Relaxed crystal structures

Al72SbO72N23 (P3m1), relaxed in r2SCAN:
{"group": "P3m1", "cell": {"a": 11.277, "c": 14.051}, "sites": [["Al", "1a", 0, 0, 0], ["Al", "1a", 0, 0, 0.2131], ["Al", "1a", 0, 0, 0.5692], ["Al", "1b", "1/3", "2/3", 0.2422], ["Al", "1b", "1/3", "2/3", 0.6097], ["Al", "1b", "1/3", "2/3", 0.8751], ["Al", "1c", "2/3", "1/3", 0.274], ["Al", "1c", "2/3", "1/3", 0.5406], ["Al", "1c", "2/3", "1/3", 0.9071], ["Al", "3d", 0.0907, 0.9093, 0.7254], ["Al", "3d", 0.1671, 0.8329, 0.9079], ["Al", "3d", 0.1676, 0.8324, 0.2775], ["Al", "3d", 0.1683, 0.8317, 0.5368], ["Al", "3d", 0.2506, 0.7494, 0.0758], ["Al", "3d", 0.4166, 0.5834, 0.4085], ["Al", "3d", 0.4994, 0.5006, 0.2076], ["Al", "3d", 0.5003, 0.4997, 0.5747], ["Al", "3d", 0.4999, 0.5001, 0.9416], ["Al", "3d", 0.5834, 0.4166, 0.7421], ["Al", "3d", 0.7499, 0.2501, 0.0734], ["Al", "3d", 0.8311, 0.1689, 0.6064], ["Al", "3d", 0.8331, 0.1669, 0.2418], ["Al", "3d", 0.8355, 0.1645, 0.8739], ["Al", "3d", 0.9159, 0.0841, 0.4077], ["Al", "6e", 0.0019, 0.2561, 0.0779], ["Al", "6e", 0.0844, 0.4202, 0.7423], ["Al", "6e", 0.4178, 0.084, 0.4073], ["Sb", "1a", 0, 0, 0.8378], ["O", "3d", 0.0799, 0.9201, 0.4901], ["O", "3d", 0.0924, 0.9076, 0.0051], ["O", "3d", 0.2469, 0.7531, 0.8252], ["O", "3d", 0.2549, 0.7451, 0.3261], ["O", "3d", 0.412, 0.588, 0.16], ["O", "3d", 0.4213, 0.5787, 0.6573], ["O", "3d", 0.5791, 0.4209, 0.4915], ["O", "3d", 0.5877, 0.4123, 0.9904], ["O", "3d", 0.7459, 0.2541, 0.8256], ["O", "3d", 0.7541, 0.2459, 0.3231], ["O", "3d", 0.9135, 0.0865, 0.1603], ["O", "3d", 0.9201, 0.0799, 0.649], ["O", "6e", 0.0116, 0.2663, 0.8248], ["O", "6e", 0.0782, 0.4215, 0.4909], ["O", "6e", 0.0885, 0.414, 0.992], ["O", "6e", 0.2546, 0.0091, 0.3241], ["O", "6e", 0.4128, 0.088, 0.1595], ["O", "6e", 0.4214, 0.0789, 0.6562], ["N", "1a", 0, 0, 0.3401], ["N", "1b", "1/3", "2/3", 0.0048], ["N", "1b", "1/3", "2/3", 0.4803], ["N", "1c", "2/3", "1/3", 0.1444], ["N", "1c", "2/3", "1/3", 0.6705], ["N", "3d", 0.1693, 0.8307, 0.1496], ["N", "3d", 0.1719, 0.8281, 0.666], ["N", "3d", 0.4999, 0.5001, 0.3369], ["N", "3d", 0.5002, 0.4998, 0.812], ["N", "3d", 0.8324, 0.1676, 0.4773], ["N", "3d", 0.8343, 0.1657, 0.0052]]}

Al72O71N24Se (Cm), relaxed in r2SCAN:
{"group": "Cm", "cell": {"a": 19.508, "b": 11.273, "c": 13.986, "beta": 90.29}, "sites": [["Al", "2a", 0, 0, 0], ["Al", "2a", 0.0303, 0, 0.3551], ["Al", "2a", 0.0323, 0, 0.7227], ["Al", "2a", 0.113, 0, 0.1868], ["Al", "2a", 0.1971, 0, 0.3888], ["Al", "2a", 0.198, 0, 0.6504], ["Al", "2a", 0.2042, 0, 0.0244], ["Al", "2a", 0.282, 0, 0.853], ["Al", "2a", 0.3636, 0, 0.3192], ["Al", "2a", 0.3644, 0, 0.6862], ["Al", "2a", 0.3648, 0, 0.0544], ["Al", "2a", 0.4473, 0, 0.5197], ["Al", "2a", 0.5301, 0, 0.3531], ["Al", "2a", 0.5304, 0, 0.7199], ["Al", "2a", 0.5307, 0, 0.9858], ["Al", "2a", 0.6131, 0, 0.1866], ["Al", "2a", 0.6957, 0, 0.0208], ["Al", "2a", 0.6968, 0, 0.3883], ["Al", "2a", 0.6977, 0, 0.6525], ["Al", "2a", 0.781, 0, 0.8552], ["Al", "2a", 0.859, 0, 0.0578], ["Al", "2a", 0.8628, 0, 0.3216], ["Al", "2a", 0.8653, 0, 0.6881], ["Al", "2a", 0.9476, 0, 0.5215], ["Al", "4b", 0.0312, 0.2508, 0.8532], ["Al", "4b", 0.0723, 0.1251, 0.5206], ["Al", "4b", 0.072, 0.3753, 0.5191], ["Al", "4b", 0.1133, 0.2477, 0.0531], ["Al", "4b", 0.1135, 0.2501, 0.3197], ["Al", "4b", 0.1134, 0.2526, 0.6847], ["Al", "4b", 0.1553, 0.3782, 0.8529], ["Al", "4b", 0.1609, 0.1344, 0.8463], ["Al", "4b", 0.1974, 0.2501, 0.5202], ["Al", "4b", 0.2373, 0.3746, 0.1879], ["Al", "4b", 0.238, 0.1263, 0.1898], ["Al", "4b", 0.2804, 0.2507, 0.3547], ["Al", "4b", 0.2804, 0.251, 0.9869], ["Al", "4b", 0.2824, 0.2505, 0.7205], ["Al", "4b", 0.3224, 0.3753, 0.5213], ["Al", "4b", 0.3226, 0.125, 0.52], ["Al", "4b", 0.3628, 0.2502, 0.1882], ["Al", "4b", 0.4047, 0.3724, 0.854], ["Al", "4b", 0.4061, 0.1244, 0.8532], ["Al", "4b", 0.4453, 0.2459, 0.0209], ["Al", "4b", 0.447, 0.2501, 0.3888], ["Al", "4b", 0.4478, 0.2497, 0.6525], ["Al", "4b", 0.4874, 0.3742, 0.1914], ["Al", "4b", 0.4888, 0.1253, 0.1871], ["O", "2a", 0.1095, 0, 0.4372], ["O", "2a", 0.2782, 0, 0.1056], ["O", "2a", 0.2857, 0, 0.6028], ["O", "2a", 0.4431, 0, 0.769], ["O", "2a", 0.4511, 0, 0.2704], ["O", "2a", 0.6091, 0, 0.4358], ["O", "2a", 0.6183, 0, 0.9371], ["O", "2a", 0.7736, 0, 0.1048], ["O", "2a", 0.7855, 0, 0.6057], ["O", "2a", 0.9439, 0, 0.772], ["O", "2a", 0.9499, 0, 0.2757], ["O", "4b", 0.0253, 0.2493, 0.1032], ["O", "4b", 0.0348, 0.2513, 0.6024], ["O", "4b", 0.0693, 0.1187, 0.2727], ["O", "4b", 0.0694, 0.3816, 0.2709], ["O", "4b", 0.0752, 0.137, 0.7646], ["O", "4b", 0.0748, 0.3701, 0.7679], ["O", "4b", 0.1539, 0.1324, 0.6033], ["O", "4b", 0.1537, 0.3691, 0.6035], ["O", "4b", 0.1566, 0.3812, 0.103], ["O", "4b", 0.1587, 0.1201, 0.1073], ["O", "4b", 0.1946, 0.2532, 0.7672], ["O", "4b", 0.2013, 0.2507, 0.2724], ["O", "4b", 0.2374, 0.3831, 0.9383], ["O", "4b", 0.2393, 0.1195, 0.9369], ["O", "4b", 0.2412, 0.1319, 0.4367], ["O", "4b", 0.2411, 0.3689, 0.437], ["O", "4b", 0.3193, 0.3687, 0.2721], ["O", "4b", 0.3195, 0.1322, 0.2719], ["O", "4b", 0.3255, 0.1184, 0.7688], ["O", "4b", 0.3252, 0.3822, 0.7709], ["O", "4b", 0.3596, 0.2504, 0.4369], ["O", "4b", 0.3667, 0.2478, 0.9373], ["O", "4b", 0.4037, 0.1183, 0.6038], ["O", "4b", 0.4038, 0.3817, 0.6055], ["O", "4b", 0.4059, 0.3693, 0.1038], ["O", "4b", 0.4071, 0.1317, 0.1037], ["O", "4b", 0.4802, 0.3614, 0.9402], ["O", "4b", 0.4866, 0.1305, 0.9376], ["O", "4b", 0.4909, 0.1181, 0.4356], ["O", "4b", 0.491, 0.3814, 0.4375], ["N", "2a", 0.0256, 0, 0.1237], ["N", "2a", 0.0311, 0, 0.5921], ["N", "2a", 0.1969, 0, 0.2593], ["N", "2a", 0.2, 0, 0.7799], ["N", "2a", 0.3639, 0, 0.449], ["N", "2a", 0.3649, 0, 0.9244], ["N", "2a", 0.5297, 0, 0.1159], ["N", "2a", 0.5307, 0, 0.5901], ["N", "2a", 0.6962, 0, 0.2585], ["N", "2a", 0.6981, 0, 0.7825], ["N", "2a", 0.8637, 0, 0.4512], ["N", "2a", 0.8655, 0, 0.9275], ["N", "4b", 0.1138, 0.2502, 0.4493], ["N", "4b", 0.1152, 0.2557, 0.9225], ["N", "4b", 0.2798, 0.2505, 0.1171], ["N", "4b", 0.2812, 0.2501, 0.5911], ["N", "4b", 0.4463, 0.249, 0.2588], ["N", "4b", 0.4474, 0.2493, 0.7825], ["Se", "2a", 0.1039, 0, 0.9389]]}

Al72PoO71N24 (Cm), relaxed in r2SCAN:
{"group": "Cm", "cell": {"a": 19.544, "b": 11.304, "c": 14.005, "beta": 90.5}, "sites": [["Al", "2a", 0, 0, 0], ["Al", "2a", 0.0316, 0, 0.485], ["Al", "2a", 0.1134, 0, 0.3184], ["Al", "2a", 0.1172, 0, 0.6845], ["Al", "2a", 0.1254, 0, 0.9465], ["Al", "2a", 0.1977, 0, 0.1508], ["Al", "2a", 0.2813, 0, 0.3547], ["Al", "2a", 0.283, 0, 0.6184], ["Al", "2a", 0.2852, 0, 0.9861], ["Al", "2a", 0.3671, 0, 0.8207], ["Al", "2a", 0.4484, 0, 0.0216], ["Al", "2a", 0.4492, 0, 0.2882], ["Al", "2a", 0.4498, 0, 0.6544], ["Al", "2a", 0.5322, 0, 0.488], ["Al", "2a", 0.6145, 0, 0.9531], ["Al", "2a", 0.6148, 0, 0.3217], ["Al", "2a", 0.6161, 0, 0.6881], ["Al", "2a", 0.6967, 0, 0.1551], ["Al", "2a", 0.7725, 0, 0.9831], ["Al", "2a", 0.7811, 0, 0.3578], ["Al", "2a", 0.7825, 0, 0.618], ["Al", "2a", 0.8673, 0, 0.8207], ["Al", "2a", 0.9461, 0, 0.2832], ["Al", "2a", 0.9494, 0, 0.6515], ["Al", "4b", 0.0312, 0.2507, 0.3552], ["Al", "4b", 0.0326, 0.2497, 0.6183], ["Al", "4b", 0.0347, 0.2571, 0.9866], ["Al", "4b", 0.0732, 0.3761, 0.1546], ["Al", "4b", 0.0745, 0.1298, 0.1534], ["Al", "4b", 0.1173, 0.2497, 0.8183], ["Al", "4b", 0.1569, 0.1245, 0.4853], ["Al", "4b", 0.1568, 0.3749, 0.4874], ["Al", "4b", 0.1962, 0.2491, 0.2869], ["Al", "4b", 0.199, 0.2488, 0.0199], ["Al", "4b", 0.1992, 0.2488, 0.6519], ["Al", "4b", 0.242, 0.3734, 0.8163], ["Al", "4b", 0.2437, 0.126, 0.8184], ["Al", "4b", 0.2819, 0.2498, 0.487], ["Al", "4b", 0.3162, 0.3635, 0.1629], ["Al", "4b", 0.3238, 0.1205, 0.1552], ["Al", "4b", 0.3659, 0.246, 0.3236], ["Al", "4b", 0.3663, 0.2498, 0.6873], ["Al", "4b", 0.3669, 0.2538, 0.9548], ["Al", "4b", 0.407, 0.3748, 0.4864], ["Al", "4b", 0.4075, 0.1246, 0.4887], ["Al", "4b", 0.4479, 0.2477, 0.1547], ["Al", "4b", 0.4909, 0.1255, 0.8202], ["Al", "4b", 0.4924, 0.3741, 0.8142], ["Po", "2a", 0.8857, 0, 0.0647], ["O", "2a", 0.0304, 0, 0.729], ["O", "2a", 0.0353, 0, 0.2342], ["O", "2a", 0.1935, 0, 0.4005], ["O", "2a", 0.2087, 0, 0.9008], ["O", "2a", 0.361, 0, 0.0705], ["O", "2a", 0.3706, 0, 0.5716], ["O", "2a", 0.5288, 0, 0.7372], ["O", "2a", 0.5362, 0, 0.2388], ["O", "2a", 0.6935, 0, 0.4051], ["O", "2a", 0.7005, 0, 0.9009], ["O", "2a", 0.87, 0, 0.5696], ["O", "4b", 0.0025, 0.1435, 0.066], ["O", "4b", 0.073, 0.368, 0.9034], ["O", "4b", 0.0745, 0.1281, 0.9043], ["O", "4b", 0.0754, 0.1182, 0.401], ["O", "4b", 0.0755, 0.3818, 0.404], ["O", "4b", 0.1138, 0.2539, 0.0704], ["O", "4b", 0.1199, 0.2493, 0.5702], ["O", "4b", 0.1536, 0.1172, 0.2347], ["O", "4b", 0.1535, 0.3817, 0.2391], ["O", "4b", 0.1602, 0.3674, 0.7349], ["O", "4b", 0.1607, 0.1311, 0.7346], ["O", "4b", 0.2384, 0.1309, 0.5698], ["O", "4b", 0.2383, 0.3677, 0.5703], ["O", "4b", 0.2389, 0.3801, 0.0708], ["O", "4b", 0.2409, 0.1156, 0.0681], ["O", "4b", 0.2784, 0.2488, 0.734], ["O", "4b", 0.2837, 0.2454, 0.2408], ["O", "4b", 0.3204, 0.3782, 0.897], ["O", "4b", 0.3238, 0.1191, 0.9041], ["O", "4b", 0.3255, 0.1304, 0.4041], ["O", "4b", 0.325, 0.3671, 0.4045], ["O", "4b", 0.4042, 0.1287, 0.2404], ["O", "4b", 0.4039, 0.3596, 0.2456], ["O", "4b", 0.4106, 0.1185, 0.7363], ["O", "4b", 0.4105, 0.3813, 0.7336], ["O", "4b", 0.4447, 0.2478, 0.406], ["O", "4b", 0.455, 0.2503, 0.9038], ["O", "4b", 0.4888, 0.1181, 0.5722], ["O", "4b", 0.4886, 0.3813, 0.5692], ["O", "4b", 0.4928, 0.1292, 0.0701], ["N", "2a", 0.1107, 0, 0.0759], ["N", "2a", 0.1159, 0, 0.555], ["N", "2a", 0.2803, 0, 0.2247], ["N", "2a", 0.2842, 0, 0.7482], ["N", "2a", 0.4488, 0, 0.4179], ["N", "2a", 0.4505, 0, 0.8914], ["N", "2a", 0.6142, 0, 0.0831], ["N", "2a", 0.6157, 0, 0.5585], ["N", "2a", 0.7784, 0, 0.2286], ["N", "2a", 0.7828, 0, 0.7473], ["N", "2a", 0.948, 0, 0.4145], ["N", "2a", 0.9567, 0, 0.8815], ["N", "4b", 0.0318, 0.2519, 0.2254], ["N", "4b", 0.0337, 0.251, 0.7484], ["N", "4b", 0.1979, 0.2497, 0.4162], ["N", "4b", 0.2001, 0.2489, 0.8896], ["N", "4b", 0.3634, 0.2411, 0.0858], ["N", "4b", 0.3656, 0.2496, 0.5579]]}

BiAl72O72N23 (P3m1), relaxed in r2SCAN:
{"group": "P3m1", "cell": {"a": 11.281, "c": 14.059}, "sites": [["Bi", "1a", 0, 0, 0], ["Al", "1a", 0, 0, 0.1641], ["Al", "1a", 0, 0, 0.3732], ["Al", "1a", 0, 0, 0.728], ["Al", "1b", "1/3", "2/3", 0.0345], ["Al", "1b", "1/3", "2/3", 0.4017], ["Al", "1b", "1/3", "2/3", 0.7692], ["Al", "1c", "2/3", "1/3", 0.0664], ["Al", "1c", "2/3", "1/3", 0.4333], ["Al", "1c", "2/3", "1/3", 0.7], ["Al", "3d", 0.0909, 0.9091, 0.8836], ["Al", "3d", 0.1672, 0.8328, 0.0672], ["Al", "3d", 0.1676, 0.8324, 0.437], ["Al", "3d", 0.1685, 0.8315, 0.696], ["Al", "3d", 0.2507, 0.7493, 0.2352], ["Al", "3d", 0.4166, 0.5834, 0.5679], ["Al", "3d", 0.4994, 0.5006, 0.3671], ["Al", "3d", 0.5, 0.5, 0.1008], ["Al", "3d", 0.5003, 0.4997, 0.7341], ["Al", "3d", 0.5834, 0.4166, 0.9016], ["Al", "3d", 0.7499, 0.2501, 0.2327], ["Al", "3d", 0.8309, 0.1691, 0.7656], ["Al", "3d", 0.8331, 0.1669, 0.4012], ["Al", "3d", 0.8357, 0.1643, 0.0334], ["Al", "3d", 0.9158, 0.0842, 0.5671], ["Al", "6e", 0.002, 0.2566, 0.2374], ["Al", "6e", 0.0844, 0.4204, 0.9017], ["Al", "6e", 0.4179, 0.084, 0.5666], ["O", "3d", 0.08, 0.92, 0.6494], ["O", "3d", 0.0926, 0.9074, 0.1654], ["O", "3d", 0.247, 0.753, 0.9845], ["O", "3d", 0.2549, 0.7451, 0.4856], ["O", "3d", 0.412, 0.588, 0.3194], ["O", "3d", 0.4213, 0.5787, 0.8166], ["O", "3d", 0.5791, 0.4209, 0.6508], ["O", "3d", 0.5877, 0.4123, 0.1498], ["O", "3d", 0.7459, 0.2541, 0.985], ["O", "3d", 0.7541, 0.2459, 0.4824], ["O", "3d", 0.9137, 0.0863, 0.3197], ["O", "3d", 0.9201, 0.0799, 0.8079], ["O", "6e", 0.0118, 0.2672, 0.9842], ["O", "6e", 0.0781, 0.4215, 0.6501], ["O", "6e", 0.0886, 0.4142, 0.1514], ["O", "6e", 0.2546, 0.0091, 0.4835], ["O", "6e", 0.4127, 0.088, 0.319], ["O", "6e", 0.4215, 0.0789, 0.8155], ["N", "1a", 0, 0, 0.4999], ["N", "1b", "1/3", "2/3", 0.1643], ["N", "1b", "1/3", "2/3", 0.6397], ["N", "1c", "2/3", "1/3", 0.3038], ["N", "1c", "2/3", "1/3", 0.8299], ["N", "3d", 0.1695, 0.8305, 0.3092], ["N", "3d", 0.1722, 0.8278, 0.8251], ["N", "3d", 0.4999, 0.5001, 0.4963], ["N", "3d", 0.5002, 0.4998, 0.9713], ["N", "3d", 0.8324, 0.1676, 0.6366], ["N", "3d", 0.8343, 0.1657, 0.1648]]}

Al72AsO72N23 (P3m1), relaxed in r2SCAN:
{"group": "P3m1", "cell": {"a": 11.261, "c": 14.016}, "sites": [["Al", "1a", 0, 0, 0], ["Al", "1a", 0, 0, 0.2277], ["Al", "1a", 0, 0, 0.5884], ["Al", "1b", "1/3", "2/3", 0.2588], ["Al", "1b", "1/3", "2/3", 0.6263], ["Al", "1b", "1/3", "2/3", 0.8916], ["Al", "1c", "2/3", "1/3", 0.2913], ["Al", "1c", "2/3", "1/3", 0.5573], ["Al", "1c", "2/3", "1/3", 0.9241], ["Al", "3d", 0.0898, 0.9102, 0.7475], ["Al", "3d", 0.1673, 0.8327, 0.2939], ["Al", "3d", 0.1668, 0.8332, 0.9248], ["Al", "3d", 0.1678, 0.8322, 0.5546], ["Al", "3d", 0.2504, 0.7496, 0.0923], ["Al", "3d", 0.4166, 0.5834, 0.4252], ["Al", "3d", 0.4996, 0.5004, 0.2242], ["Al", "3d", 0.5002, 0.4998, 0.5915], ["Al", "3d", 0.4999, 0.5001, 0.9587], ["Al", "3d", 0.5834, 0.4166, 0.7587], ["Al", "3d", 0.75, 0.25, 0.0905], ["Al", "3d", 0.8318, 0.1682, 0.6241], ["Al", "3d", 0.8332, 0.1668, 0.2586], ["Al", "3d", 0.8351, 0.1649, 0.8903], ["Al", "3d", 0.9162, 0.0838, 0.4248], ["Al", "6e", 0.0012, 0.2542, 0.0941], ["Al", "6e", 0.0842, 0.4196, 0.7588], ["Al", "6e", 0.4174, 0.0838, 0.4243], ["As", "1a", 0, 0, 0.8468], ["O", "3d", 0.0796, 0.9204, 0.5077], ["O", "3d", 0.0911, 0.9089, 0.0181], ["O", "3d", 0.2465, 0.7535, 0.8421], ["O", "3d", 0.2547, 0.7453, 0.3423], ["O", "3d", 0.4121, 0.5879, 0.1764], ["O", "3d", 0.4212, 0.5788, 0.6742], ["O", "3d", 0.5791, 0.4209, 0.5085], ["O", "3d", 0.5877, 0.4123, 0.0073], ["O", "3d", 0.7459, 0.2541, 0.8423], ["O", "3d", 0.7542, 0.2458, 0.3402], ["O", "3d", 0.9128, 0.0872, 0.177], ["O", "3d", 0.9203, 0.0797, 0.6687], ["O", "6e", 0.0112, 0.2629, 0.8413], ["O", "6e", 0.0784, 0.4214, 0.508], ["O", "6e", 0.0882, 0.4134, 0.0085], ["O", "6e", 0.2546, 0.009, 0.3411], ["O", "6e", 0.4127, 0.088, 0.176], ["O", "6e", 0.4214, 0.0788, 0.6735], ["N", "1a", 0, 0, 0.3558], ["N", "1b", "1/3", "2/3", 0.0214], ["N", "1b", "1/3", "2/3", 0.4967], ["N", "1c", "2/3", "1/3", 0.1616], ["N", "1c", "2/3", "1/3", 0.6873], ["N", "3d", 0.1685, 0.8315, 0.1654], ["N", "3d", 0.1707, 0.8293, 0.6839], ["N", "3d", 0.5, 0.5, 0.3537], ["N", "3d", 0.5002, 0.4998, 0.829], ["N", "3d", 0.8327, 0.1673, 0.4947], ["N", "3d", 0.8342, 0.1658, 0.0213]]}

Al72PO72N23 (P3m1), relaxed in r2SCAN:
{"group": "P3m1", "cell": {"a": 11.256, "c": 14.006}, "sites": [["Al", "1a", 0, 0, 0], ["Al", "1a", 0, 0, 0.2326], ["Al", "1a", 0, 0, 0.5945], ["Al", "1b", "1/3", "2/3", 0.2643], ["Al", "1b", "1/3", "2/3", 0.6319], ["Al", "1b", "1/3", "2/3", 0.897], ["Al", "1c", "2/3", "1/3", 0.297], ["Al", "1c", "2/3", "1/3", 0.5629], ["Al", "1c", "2/3", "1/3", 0.9298], ["Al", "3d", 0.0891, 0.9109, 0.7545], ["Al", "3d", 0.1672, 0.8328, 0.2993], ["Al", "3d", 0.1667, 0.8333, 0.9304], ["Al", "3d", 0.1676, 0.8324, 0.5605], ["Al", "3d", 0.2503, 0.7497, 0.0978], ["Al", "3d", 0.4166, 0.5834, 0.4307], ["Al", "3d", 0.4997, 0.5003, 0.2298], ["Al", "3d", 0.5002, 0.4998, 0.5971], ["Al", "3d", 0.4999, 0.5001, 0.9644], ["Al", "3d", 0.5834, 0.4166, 0.7642], ["Al", "3d", 0.75, 0.25, 0.0962], ["Al", "3d", 0.832, 0.168, 0.6299], ["Al", "3d", 0.8332, 0.1668, 0.2642], ["Al", "3d", 0.8348, 0.1652, 0.8959], ["Al", "3d", 0.9163, 0.0837, 0.4303], ["Al", "6e", 0.001, 0.2536, 0.0994], ["Al", "6e", 0.0841, 0.4192, 0.7643], ["Al", "6e", 0.4173, 0.0837, 0.43], ["P", "1a", 0, 0, 0.8493], ["O", "3d", 0.0795, 0.9205, 0.5133], ["O", "3d", 0.0907, 0.9093, 0.0223], ["O", "3d", 0.2464, 0.7536, 0.8478], ["O", "3d", 0.2547, 0.7453, 0.3477], ["O", "3d", 0.4121, 0.5879, 0.1818], ["O", "3d", 0.4212, 0.5788, 0.6798], ["O", "3d", 0.5791, 0.4209, 0.5141], ["O", "3d", 0.5877, 0.4123, 0.0129], ["O", "3d", 0.7459, 0.2541, 0.8478], ["O", "3d", 0.7542, 0.2458, 0.3458], ["O", "3d", 0.9126, 0.0874, 0.1824], ["O", "3d", 0.9204, 0.0796, 0.6749], ["O", "6e", 0.0108, 0.2616, 0.847], ["O", "6e", 0.0785, 0.4213, 0.5137], ["O", "6e", 0.0882, 0.4132, 0.0139], ["O", "6e", 0.2546, 0.0089, 0.3466], ["O", "6e", 0.4127, 0.088, 0.1814], ["O", "6e", 0.4213, 0.0788, 0.6792], ["N", "1a", 0, 0, 0.361], ["N", "1b", "1/3", "2/3", 0.0268], ["N", "1b", "1/3", "2/3", 0.5022], ["N", "1c", "2/3", "1/3", 0.1673], ["N", "1c", "2/3", "1/3", 0.6928], ["N", "3d", 0.1682, 0.8318, 0.1706], ["N", "3d", 0.1702, 0.8298, 0.69], ["N", "3d", 0.5, 0.5, 0.3593], ["N", "3d", 0.5001, 0.4999, 0.8347], ["N", "3d", 0.8328, 0.1672, 0.5004], ["N", "3d", 0.8341, 0.1659, 0.0267]]}

Al72O71N24S (Cm), relaxed in r2SCAN:
{"group": "Cm", "cell": {"a": 19.496, "b": 11.261, "c": 13.978, "beta": 90.22}, "sites": [["Al", "2a", 0, 0, 0], ["Al", "2a", 0.0231, 0, 0.3578], ["Al", "2a", 0.0246, 0, 0.7255], ["Al", "2a", 0.1059, 0, 0.1898], ["Al", "2a", 0.1898, 0, 0.3917], ["Al", "2a", 0.1906, 0, 0.6538], ["Al", "2a", 0.1957, 0, 0.0269], ["Al", "2a", 0.2744, 0, 0.8562], ["Al", "2a", 0.3564, 0, 0.3223], ["Al", "2a", 0.3573, 0, 0.0575], ["Al", "2a", 0.357, 0, 0.6894], ["Al", "2a", 0.44, 0, 0.5229], ["Al", "2a", 0.5229, 0, 0.3563], ["Al", "2a", 0.5231, 0, 0.7232], ["Al", "2a", 0.5234, 0, 0.9889], ["Al", "2a", 0.606, 0, 0.1897], ["Al", "2a", 0.6888, 0, 0.0237], ["Al", "2a", 0.6896, 0, 0.3913], ["Al", "2a", 0.6903, 0, 0.6556], ["Al", "2a", 0.7735, 0, 0.8578], ["Al", "2a", 0.8531, 0, 0.06], ["Al", "2a", 0.8557, 0, 0.3241], ["Al", "2a", 0.8576, 0, 0.6909], ["Al", "2a", 0.9402, 0, 0.5243], ["Al", "4b", 0.0238, 0.2505, 0.8564], ["Al", "4b", 0.065, 0.1251, 0.5235], ["Al", "4b", 0.0648, 0.3752, 0.5224], ["Al", "4b", 0.1062, 0.2482, 0.0565], ["Al", "4b", 0.1063, 0.2501, 0.3226], ["Al", "4b", 0.1061, 0.252, 0.6882], ["Al", "4b", 0.148, 0.3776, 0.8562], ["Al", "4b", 0.1525, 0.1328, 0.8505], ["Al", "4b", 0.19, 0.2501, 0.5233], ["Al", "4b", 0.2304, 0.3747, 0.1907], ["Al", "4b", 0.2309, 0.126, 0.1922], ["Al", "4b", 0.2731, 0.2506, 0.3575], ["Al", "4b", 0.2732, 0.2509, 0.9897], ["Al", "4b", 0.2747, 0.2503, 0.7237], ["Al", "4b", 0.3152, 0.125, 0.5231], ["Al", "4b", 0.3151, 0.3752, 0.5241], ["Al", "4b", 0.3558, 0.2502, 0.191], ["Al", "4b", 0.3974, 0.3731, 0.857], ["Al", "4b", 0.3987, 0.1246, 0.8564], ["Al", "4b", 0.4384, 0.247, 0.0239], ["Al", "4b", 0.4398, 0.25, 0.3917], ["Al", "4b", 0.4404, 0.2498, 0.6557], ["Al", "4b", 0.4803, 0.3743, 0.1935], ["Al", "4b", 0.4816, 0.1252, 0.1901], ["O", "2a", 0.1022, 0, 0.44], ["O", "2a", 0.2705, 0, 0.1081], ["O", "2a", 0.2782, 0, 0.6061], ["O", "2a", 0.4358, 0, 0.7722], ["O", "2a", 0.444, 0, 0.2736], ["O", "2a", 0.6019, 0, 0.4389], ["O", "2a", 0.611, 0, 0.9403], ["O", "2a", 0.767, 0, 0.1073], ["O", "2a", 0.778, 0, 0.6084], ["O", "2a", 0.9364, 0, 0.7745], ["O", "2a", 0.943, 0, 0.2777], ["O", "4b", 0.0182, 0.2493, 0.1062], ["O", "4b", 0.0275, 0.251, 0.6059], ["O", "4b", 0.0622, 0.1186, 0.2754], ["O", "4b", 0.0623, 0.3816, 0.2739], ["O", "4b", 0.0674, 0.3697, 0.7713], ["O", "4b", 0.0678, 0.1357, 0.7689], ["O", "4b", 0.1465, 0.1322, 0.6065], ["O", "4b", 0.1463, 0.369, 0.6067], ["O", "4b", 0.1496, 0.3813, 0.106], ["O", "4b", 0.1512, 0.1196, 0.1093], ["O", "4b", 0.1869, 0.2525, 0.7707], ["O", "4b", 0.1941, 0.2505, 0.2751], ["O", "4b", 0.2298, 0.3827, 0.9411], ["O", "4b", 0.2316, 0.1193, 0.9401], ["O", "4b", 0.2338, 0.1319, 0.4397], ["O", "4b", 0.2338, 0.3688, 0.4399], ["O", "4b", 0.3123, 0.132, 0.2748], ["O", "4b", 0.3122, 0.3686, 0.2749], ["O", "4b", 0.318, 0.1185, 0.772], ["O", "4b", 0.3177, 0.382, 0.7735], ["O", "4b", 0.3522, 0.2503, 0.4398], ["O", "4b", 0.3598, 0.2484, 0.9405], ["O", "4b", 0.3964, 0.1184, 0.6069], ["O", "4b", 0.3964, 0.3817, 0.6083], ["O", "4b", 0.399, 0.3689, 0.1068], ["O", "4b", 0.4, 0.1316, 0.1066], ["O", "4b", 0.4743, 0.3632, 0.9427], ["O", "4b", 0.4793, 0.1309, 0.9407], ["O", "4b", 0.4837, 0.1182, 0.4388], ["O", "4b", 0.4837, 0.3815, 0.4403], ["N", "2a", 0.0194, 0, 0.1254], ["N", "2a", 0.0237, 0, 0.595], ["N", "2a", 0.1896, 0, 0.262], ["N", "2a", 0.1923, 0, 0.7834], ["N", "2a", 0.3566, 0, 0.4521], ["N", "2a", 0.3574, 0, 0.9275], ["N", "2a", 0.5226, 0, 0.1189], ["N", "2a", 0.5234, 0, 0.5934], ["N", "2a", 0.6892, 0, 0.2614], ["N", "2a", 0.6906, 0, 0.7855], ["N", "2a", 0.8564, 0, 0.4538], ["N", "2a", 0.8574, 0, 0.9296], ["N", "4b", 0.1066, 0.2502, 0.4523], ["N", "4b", 0.1076, 0.2544, 0.926], ["N", "4b", 0.2727, 0.2503, 0.1199], ["N", "4b", 0.2737, 0.2501, 0.5941], ["N", "4b", 0.4392, 0.2491, 0.2617], ["N", "4b", 0.4401, 0.2496, 0.7856], ["S", "2a", 0.1004, 0, 0.9411]]}
